Relaxed structures: CaCuO2

One point defect at a time was put into CaCuO2: O interstitial; F interstitial; Li interstitial. The perfect cell has 32 atoms. Its lattice was held, and the atoms relaxed.

A neutral O interstitial in CaCuO2 (P4/mmm), 32-atom cell, relaxed in r2SCAN:
{"group": "I4/mmm", "cell": {"a": 7.667, "c": 12.656}, "sites": [["Ca", "8f", 0.25, 0.25, 0.25], ["Ca", "8h", 0.2355, 0.2355, 0], ["Cu", "4e", 0, 0, 0.1426], ["Cu", "4e", 0, 0, 0.3769], ["Cu", "8g", 0, 0.5, 0.1317], ["O", "2a", 0, 0, 0], ["O", "16n", 0, 0.2508, 0.3779], ["O", "16n", 0, 0.257, 0.1362]]}

A neutral O interstitial in CaCuO2 (P4/mmm), 32-atom cell, relaxed in PBEsol:
{"group": "I4/mmm", "cell": {"a": 7.634, "c": 12.599}, "sites": [["Ca", "8f", 0.25, 0.25, 0.25], ["Ca", "8h", 0.2354, 0.2354, 0], ["Cu", "4e", 0, 0, 0.1439], ["Cu", "4e", 0, 0, 0.3749], ["Cu", "8g", 0, 0.5, 0.1331], ["O", "2a", 0, 0, 0], ["O", "16n", 0, 0.2508, 0.3783], ["O", "16n", 0, 0.2561, 0.1363]]}

A neutral O interstitial in CaCuO2 (P4/mmm), 32-atom cell, relaxed in r2SCAN+D4:
{"group": "I4/mmm", "cell": {"a": 7.652, "c": 12.59}, "sites": [["Ca", "8f", 0.25, 0.25, 0.25], ["Ca", "8h", 0.2353, 0.2353, 0], ["Cu", "4e", 0, 0, 0.1433], ["Cu", "4e", 0, 0, 0.377], ["Cu", "8g", 0, 0.5, 0.1317], ["O", "2a", 0, 0, 0], ["O", "16n", 0, 0.2508, 0.378], ["O", "16n", 0, 0.257, 0.1362]]}

A neutral F interstitial in CaCuO2 (P4/mmm), 32-atom cell, relaxed in r2SCAN:
{"group": "I4/mmm", "cell": {"a": 7.667, "c": 12.656}, "sites": [["Ca", "8f", 0.25, 0.25, 0.25], ["Ca", "8h", 0.2382, 0.2382, 0], ["Cu", "4e", 0, 0, 0.1534], ["Cu", "4e", 0, 0, 0.3751], ["Cu", "8g", 0, 0.5, 0.1329], ["F", "2a", 0, 0, 0], ["O", "16n", 0, 0.2511, 0.3784], ["O", "16n", 0, 0.2559, 0.1353]]}

A neutral F interstitial in CaCuO2 (P4/mmm), 32-atom cell, relaxed in PBEsol:
{"group": "I4/mmm", "cell": {"a": 7.634, "c": 12.599}, "sites": [["Ca", "8f", 0.25, 0.25, 0.25], ["Ca", "8h", 0.2389, 0.2389, 0], ["Cu", "4e", 0, 0, 0.1545], ["Cu", "4e", 0, 0, 0.3726], ["Cu", "8g", 0, 0.5, 0.1353], ["F", "2a", 0, 0, 0], ["O", "16n", 0, 0.251, 0.3786], ["O", "16n", 0, 0.2553, 0.1349]]}

A neutral F interstitial in CaCuO2 (P4/mmm), 32-atom cell, relaxed in r2SCAN+D4:
{"group": "I4/mmm", "cell": {"a": 7.652, "c": 12.59}, "sites": [["Ca", "8f", 0.25, 0.25, 0.25], ["Ca", "8h", 0.2381, 0.2381, 0], ["Cu", "4e", 0, 0, 0.154], ["Cu", "4e", 0, 0, 0.3752], ["Cu", "8g", 0, 0.5, 0.1329], ["F", "2a", 0, 0, 0], ["O", "16n", 0, 0.2511, 0.3784], ["O", "16n", 0, 0.2559, 0.1352]]}

A neutral Li interstitial in CaCuO2 (P4/mmm), 32-atom cell, relaxed in r2SCAN:
{"group": "Fmm2", "cell": {"a": 10.842, "b": 12.656, "c": 10.842}, "sites": [["Ca", "4a", 0, 0, 0.2517], ["Ca", "4a", 0, 0, 0.7925], ["Ca", "8b", 0.25, 0.25, 0.4991], ["Ca", "8c", 0, 0.248, 0.7474], ["Ca", "8d", 0.2482, 0, 0.0009], ["Cu", "8c", 0, 0.1327, 0.0045], ["Cu", "8c", 0, 0.1473, 0.4926], ["Cu", "16e", 0.2478, 0.1262, 0.7493], ["Li", "4a", 0, 0, 0.5912], ["O", "16e", 0.1206, 0.1183, 0.6243], ["O", "16e", 0.1259, 0.126, 0.878], ["O", "16e", 0.1266, 0.1282, 0.3725], ["O", "16e", 0.1268, 0.127, 0.1261]]}

A neutral Li interstitial in CaCuO2 (P4/mmm), 32-atom cell, relaxed in PBEsol:
{"group": "Fmm2", "cell": {"a": 10.796, "b": 12.599, "c": 10.796}, "sites": [["Ca", "4a", 0, 0, 0.2522], ["Ca", "4a", 0, 0, 0.7925], ["Ca", "8b", 0.25, 0.25, 0.4991], ["Ca", "8c", 0, 0.2481, 0.7473], ["Ca", "8d", 0.2478, 0, 0.001], ["Cu", "8c", 0, 0.1335, 0.0045], ["Cu", "8c", 0, 0.1501, 0.4929], ["Cu", "16e", 0.2477, 0.1271, 0.7493], ["Li", "4a", 0, 0, 0.5887], ["O", "16e", 0.1206, 0.1185, 0.6243], ["O", "16e", 0.126, 0.1261, 0.8781], ["O", "16e", 0.1266, 0.1279, 0.3728], ["O", "16e", 0.1268, 0.1268, 0.1262]]}

A neutral Li interstitial in CaCuO2 (P4/mmm), 32-atom cell, relaxed in r2SCAN+D4:
{"group": "Fmm2", "cell": {"a": 10.821, "b": 12.59, "c": 10.821}, "sites": [["Ca", "4a", 0, 0, 0.2518], ["Ca", "4a", 0, 0, 0.792], ["Ca", "8b", 0.25, 0.25, 0.4992], ["Ca", "8c", 0, 0.2481, 0.7474], ["Ca", "8d", 0.2483, 0, 0.0008], ["Cu", "8c", 0, 0.1326, 0.0045], ["Cu", "8c", 0, 0.148, 0.4927], ["Cu", "16e", 0.2478, 0.1262, 0.7493], ["Li", "4a", 0, 0, 0.5906], ["O", "16e", 0.1206, 0.1184, 0.6243], ["O", "16e", 0.1259, 0.1261, 0.878], ["O", "16e", 0.1266, 0.1281, 0.3726], ["O", "16e", 0.1268, 0.1269, 0.1262]]}
